Relaxed structures from a DFT study of gaseous YCp; name: (cyclopentadienyl)yttrium

They can include metastable forms and fragments. An ion may have rearranged or come apart. Learned potentials proposed many of the starting structures.

The neutral form of YCp (5 C, 5 H and 1 Y atoms, singlet), relaxed in ωB97X-D3(BJ):
11
pbc="F F F"
Y -0.362 -1.993 0.557
C -1.143 0.38 -0.185
C -0.399 0.576 0.997
C 0.947 0.254 0.723
C 1.035 -0.14 -0.628
C -0.257 -0.062 -1.19
H -2.207 0.536 -0.299
H -0.792 0.908 1.948
H 1.767 0.297 1.427
H 1.933 -0.452 -1.142
H -0.522 -0.304 -2.209

The cation of YCp (5 C, 5 H and 1 Y atoms, charge +1, doublet), relaxed in ωB97X-D3(BJ):
11
pbc="F F F"
Y -0.346 -1.916 0.547
C -1.15 0.359 -0.184
C -0.406 0.563 1.001
C 0.945 0.242 0.731
C 1.035 -0.161 -0.622
C -0.259 -0.089 -1.187
H -2.21 0.534 -0.307
H -0.797 0.923 1.944
H 1.767 0.312 1.43
H 1.939 -0.453 -1.139
H -0.518 -0.314 -2.213

The anion of YCp (5 C, 5 H and 1 Y atoms, charge -1, doublet), relaxed in ωB97X-D3(BJ):
11
pbc="F F F"
Y -0.982 -1.63 -0.914
C 0.808 0.294 -0.871
C -0.406 0.969 -0.636
C -0.926 0.535 0.598
C -0.031 -0.42 1.144
C 1.052 -0.571 0.229
H 1.437 0.408 -1.743
H -0.884 1.664 -1.313
H -1.859 0.858 1.039
H -0.133 -0.912 2.101
H 1.924 -1.193 0.369
